Relaxed point defects in SeTe4Zn5 (I-4)

Each is one defect in a periodic cell, named by the atoms that it adds and removes. Nearby atoms may have rearranged, and its site needn't be the most stable one. Unless it was free, the lattice is the bulk crystal's, which may come from another functional.

Sb in place of one Te atom (SbSe10Te39Zn50, charge -1), relaxed in r2SCAN:
100
Lattice="-9.523 -9.523 -6.0233 -14.2844 4.7615 -3.0117 9.523 0 -12.0466" pbc="T T T"
Te -3.789 -7.585 -18.069
Te -7.582 -5.722 -18.069
Te -11.461 -3.812 -18.065
Se -9.515 0.003 -18.053
Zn 0.947 -7.646 -16.727
Zn -10.421 -1.835 -16.667
Zn -12.447 -5.66 -16.473
Zn -2.918 -5.658 -16.463
Zn -6.575 -3.856 -16.476
Zn -16.107 -3.836 -16.485
Te -0.949 -6.704 -15.061
Se -14.287 -4.764 -15.063
Se -4.759 -4.762 -15.054
Te -8.559 -2.832 -15.06
Te 0.969 -2.816 -15.059
Te -12.34 -0.955 -15.069
Te -2.823 -0.955 -15.059
Te -6.692 0.947 -15.053
Se -4.762 4.734 -15.052
Te -10.479 -6.707 -15.046
Zn -13.367 -2.936 -13.655
Zn -5.661 -6.581 -13.633
Zn -9.516 -4.759 -13.554
Zn 0.008 -4.757 -13.575
Zn 5.677 -2.954 -13.641
Zn -3.85 -2.934 -13.644
Zn -5.662 2.926 -13.646
Zn -19.057 -4.78 -13.542
Zn -7.693 -0.917 -13.463
Zn 1.805 -0.912 -13.466
Zn -11.348 0.916 -13.477
Zn -1.818 0.911 -13.467
Te -11.457 -3.796 -12.052
Te -1.927 -3.802 -12.055
Te -15.241 -1.949 -12.054
Te 3.807 -1.929 -12.056
Se -9.525 0.002 -12.066
Te -3.806 -7.601 -12.039
Te -17.106 -5.733 -12.047
Te -7.582 -5.717 -12.041
Te -5.716 -1.942 -12.047
Se -0.003 0.009 -12.038
Te -3.797 1.936 -12.044
Te -7.578 3.8 -12.048
Zn -8.612 -7.698 -10.615
Zn -10.417 -1.814 -10.629
Zn -0.908 -1.821 -10.632
Zn -8.607 1.818 -10.646
Zn 0.908 1.83 -10.627
Zn -12.448 -5.675 -10.453
Zn -2.938 -5.664 -10.462
Zn -14.292 -0.012 -10.532
Zn -4.756 0.001 -10.55
Zn 4.776 0.001 -10.546
Zn -16.111 -3.866 -10.437
Zn -6.582 -3.853 -10.426
Te -6.689 -8.569 -9.044
Te -10.482 -6.698 -9.042
Se -14.276 -4.773 -9.037
Se -4.742 -4.765 -9.049
Te -18.081 -2.834 -9.046
Te -8.576 -2.823 -9.042
Te 0.953 -2.833 -9.039
Te -12.354 -0.968 -9.036
Te -2.824 -0.962 -9.033
Te -6.697 0.957 -9.045
Te 2.833 0.96 -9.036
Te -10.477 2.805 -9.047
Zn -15.184 -6.592 -7.613
Zn -5.734 -6.54 -7.574
Zn -13.378 -2.953 -7.605
Zn -3.877 -2.94 -7.616
Zn -5.666 2.935 -7.624
Zn -19.047 -4.752 -7.529
Zn -9.451 -4.799 -7.472
Zn -11.322 -8.622 -7.44
Zn -17.24 -0.92 -7.432
Zn -7.693 -0.92 -7.446
Zn 1.828 -0.915 -7.449
Zn -11.351 0.895 -7.437
Zn -1.818 0.894 -7.428
Sb -7.579 -5.723 -6.024
Te -11.465 -3.805 -6.029
Te -1.948 -3.81 -6.023
Te -15.247 -1.936 -6.026
Te -5.725 -1.937 -6.017
Se -9.524 -0.01 -6.025
Se 0.012 -0.007 -6.022
Te -13.331 1.933 -6.031
Te -3.804 1.936 -6.028
Zn -10.426 -1.844 -4.604
Zn -0.915 -1.827 -4.615
Zn -8.616 1.809 -4.603
Zn -6.609 -3.943 -4.472
Zn -14.282 -0.004 -4.522
Zn -4.764 -0.013 -4.526
Zn -12.463 3.868 -4.443
Te -2.825 -0.962 -3.007
Te -6.694 0.957 -3.007
Te -10.481 2.825 -3.018

Sb in place of one Te atom (SbSe10Te39Zn50, charge +1), relaxed in r2SCAN:
100
Lattice="-9.523 -9.523 -6.0233 -14.2844 4.7615 -3.0117 9.523 0 -12.0466" pbc="T T T"
Zn -9.53 -4.795 -19.564
Te -3.807 -7.602 -18.088
Te -7.571 -5.726 -18.079
Te -11.471 -3.83 -18.088
Se -9.442 -0.068 -18.06
Zn 0.923 -7.816 -16.755
Zn -10.433 -1.885 -16.651
Zn -4.726 -0.015 -16.554
Zn -12.462 -5.687 -16.481
Zn -2.903 -5.69 -16.508
Zn -16.1 -3.86 -16.501
Zn -6.563 -3.868 -16.476
Te -10.474 -6.697 -15.076
Te -0.914 -6.737 -15.119
Se -14.299 -4.777 -15.08
Se -4.729 -4.779 -15.085
Te 0.978 -2.861 -15.097
Te -8.547 -2.842 -15.069
Te -12.325 -0.974 -15.071
Te -2.773 -0.982 -15.082
Te -6.692 0.904 -15.057
Se -4.871 4.643 -15.046
Zn -5.672 -6.581 -13.676
Zn -13.366 -2.958 -13.676
Zn -3.836 -2.948 -13.682
Zn -9.515 -4.769 -13.571
Zn 0.039 -4.822 -13.587
Zn 5.705 -2.956 -13.624
Zn -5.713 2.855 -13.595
Zn -18.996 -4.683 -13.522
Zn -7.717 -0.926 -13.456
Zn 1.837 -0.906 -13.466
Zn -11.342 0.911 -13.478
Zn -1.81 0.889 -13.467
Te -3.8 -7.553 -12.064
Te -7.586 -5.739 -12.06
Te -11.454 -3.808 -12.08
Te -1.879 -3.789 -12.112
Te -15.214 -1.94 -12.078
Te -5.704 -1.946 -12.083
Te 3.814 -1.946 -12.065
Se 0.018 -0.007 -12.061
Te -3.797 1.913 -12.052
Te -17.128 -5.71 -12.02
Se -9.534 0.017 -12.044
Te -7.613 3.788 -12.029
Zn -10.432 -1.825 -10.655
Zn -8.697 -7.663 -10.63
Zn -12.551 -5.671 -10.566
Zn -0.883 -1.826 -10.64
Zn -14.248 -0.016 -10.567
Zn -4.767 -0.013 -10.564
Zn 4.77 -0.005 -10.552
Zn -8.656 1.842 -10.601
Zn 0.913 1.824 -10.642
Zn -2.849 -5.639 -10.523
Zn -16.03 -3.862 -10.468
Zn -6.601 -3.847 -10.499
Te -10.651 -6.753 -9.147
Se -4.653 -4.667 -9.144
Te -8.579 -2.856 -9.084
Te -2.798 -0.93 -9.064
Te -6.73 0.932 -9.061
Te 2.83 0.953 -9.052
Se -14.262 -4.778 -9.04
Te -17.95 -2.869 -8.977
Te 0.976 -2.821 -9.041
Te -12.327 -0.961 -9.04
Te -10.517 2.9 -8.962
Te -6.907 -8.335 -8.735
Zn -9.524 -4.885 -7.693
Zn -3.759 -2.914 -7.653
Zn -5.726 2.927 -7.668
Zn -15.184 -6.597 -7.633
Zn -13.314 -2.97 -7.635
Zn -11.383 -8.663 -7.463
Zn -5.239 -6.282 -7.482
Zn -7.744 -0.938 -7.485
Zn 1.816 -0.891 -7.451
Zn -1.808 0.925 -7.451
Zn -17.093 -0.919 -7.435
Zn -11.36 0.907 -7.434
Sb -7.626 -6.264 -6.58
Te -11.378 -3.872 -6.083
Te -5.708 -1.965 -6.112
Te -3.863 1.908 -6.097
Te -1.89 -3.811 -6.039
Te -15.163 -1.966 -6.007
Se -9.519 -0.004 -6.045
Se 0 0.008 -6.022
Te -13.335 1.936 -6.023
Zn -10.413 -1.853 -4.68
Zn -0.898 -1.822 -4.618
Zn -8.633 1.808 -4.603
Zn -4.775 -0.011 -4.548
Zn -12.532 3.812 -4.366
Zn -6.309 -3.518 -4.158
Te -2.852 -0.996 -3.047
Te -6.702 0.948 -3.031
Te -10.496 2.818 -3.016

Sb in place of one Te atom (SbSe10Te39Zn50, atomic moments summing to 0.6 μB), relaxed in r2SCAN:
100
Lattice="-9.523 -9.523 -6.0233 -14.2844 4.7615 -3.0117 9.523 0 -12.0466" pbc="T T T"
Te -3.809 -7.579 -18.087
Te -7.599 -5.715 -18.087
Te -11.485 -3.806 -18.076
Se -9.496 -0.002 -18.052
Zn 0.886 -7.669 -16.713
Zn -10.436 -1.831 -16.669
Zn -12.467 -5.666 -16.481
Zn -2.932 -5.67 -16.478
Zn -16.115 -3.851 -16.481
Zn -6.583 -3.853 -16.49
Te -10.489 -6.699 -15.067
Te -0.969 -6.708 -15.054
Se -14.296 -4.764 -15.061
Se -4.767 -4.764 -15.074
Te -8.567 -2.829 -15.075
Te 0.976 -2.829 -15.083
Te -12.35 -0.953 -15.072
Te -2.819 -0.963 -15.08
Te -6.699 0.947 -15.062
Se -4.789 4.736 -15.064
Zn -5.675 -6.586 -13.656
Zn -13.371 -2.936 -13.659
Zn -3.861 -2.937 -13.661
Zn -19.063 -4.765 -13.563
Zn -9.524 -4.759 -13.572
Zn 0.005 -4.753 -13.579
Zn 5.674 -2.943 -13.642
Zn -5.677 2.926 -13.65
Zn -7.705 -0.916 -13.471
Zn 1.811 -0.917 -13.474
Zn -11.351 0.915 -13.478
Zn -1.823 0.913 -13.48
Te -3.82 -7.591 -12.053
Te -7.595 -5.718 -12.062
Te -11.459 -3.795 -12.058
Te -1.936 -3.801 -12.07
Te -15.254 -1.95 -12.057
Te -5.718 -1.932 -12.068
Te 3.804 -1.93 -12.058
Se -9.528 0.003 -12.063
Se -0.009 0.001 -12.059
Te -3.804 1.938 -12.059
Te -7.592 3.802 -12.054
Te -17.132 -5.724 -12.049
Zn -8.627 -7.705 -10.662
Zn -10.429 -1.815 -10.639
Zn -0.91 -1.824 -10.643
Zn -4.762 0.008 -10.56
Zn 4.767 0.008 -10.554
Zn -8.611 1.822 -10.645
Zn 0.893 1.826 -10.646
Zn -12.478 -5.661 -10.48
Zn -2.935 -5.668 -10.476
Zn -16.143 -3.854 -10.454
Zn -6.596 -3.84 -10.479
Zn -14.295 -0.015 -10.549
Te -10.507 -6.717 -9.073
Se -4.752 -4.731 -9.082
Te -8.568 -2.821 -9.056
Te -2.828 -0.956 -9.057
Te 2.816 0.959 -9.053
Te -6.723 -8.554 -9.046
Se -14.304 -4.76 -9.047
Te -18.156 -2.792 -9.048
Te 0.948 -2.834 -9.045
Te -12.353 -0.97 -9.042
Te -6.702 0.96 -9.049
Te -10.49 2.816 -9.046
Zn -5.727 -6.509 -7.688
Zn -15.204 -6.594 -7.636
Zn -9.47 -4.821 -7.595
Zn -13.358 -2.964 -7.629
Zn -3.866 -2.92 -7.633
Zn -5.676 2.938 -7.622
Zn -19.071 -4.755 -7.535
Zn -17.224 -0.905 -7.45
Zn -7.694 -0.913 -7.451
Zn 1.82 -0.912 -7.458
Zn -1.835 0.903 -7.461
Zn -11.353 -8.629 -7.449
Zn -11.358 0.899 -7.444
Sb -7.601 -5.734 -5.999
Te -11.411 -3.835 -6.042
Te -1.947 -3.807 -6.043
Te -15.226 -1.95 -6.044
Te -5.724 -1.942 -6.028
Se -9.529 -0.007 -6.042
Se -0.01 -0.008 -6.05
Te -13.34 1.935 -6.04
Te -3.814 1.937 -6.036
Zn -10.415 -1.836 -4.623
Zn -0.919 -1.827 -4.63
Zn -8.63 1.806 -4.612
Zn -6.567 -3.939 -4.463
Zn -14.289 -0.005 -4.529
Zn -4.769 -0.013 -4.532
Zn -12.485 3.864 -4.44
Te -2.833 -0.965 -3.023
Te -6.706 0.952 -3.022
Te -10.495 2.831 -3.031
